Relaxed crystal structures

Bi2Te3 (Pnma), relaxed in HSE06+D3:
{"group": "Pnma", "cell": {"a": 12.398, "b": 4.26, "c": 12.115}, "sites": [["Bi", "4c", 0.0065, 0.25, 0.169], ["Bi", "4c", 0.3444, 0.25, 0.9566], ["Te", "4c", 0.0604, 0.25, 0.637], ["Te", "4c", 0.2213, 0.25, 0.2954], ["Te", "4c", 0.3703, 0.25, 0.5515]]}

Sn2Se3 (Pnma), relaxed in HSE06+D3:
{"group": "Pnma", "cell": {"a": 9.017, "b": 3.905, "c": 14.251}, "sites": [["Sn", "4c", 0.0056, 0.25, 0.1678], ["Sn", "4c", 0.167, 0.25, 0.5531], ["Se", "4c", 0.0207, 0.25, 0.3888], ["Se", "4c", 0.1542, 0.25, 0.9907], ["Se", "4c", 0.2929, 0.25, 0.7184]]}
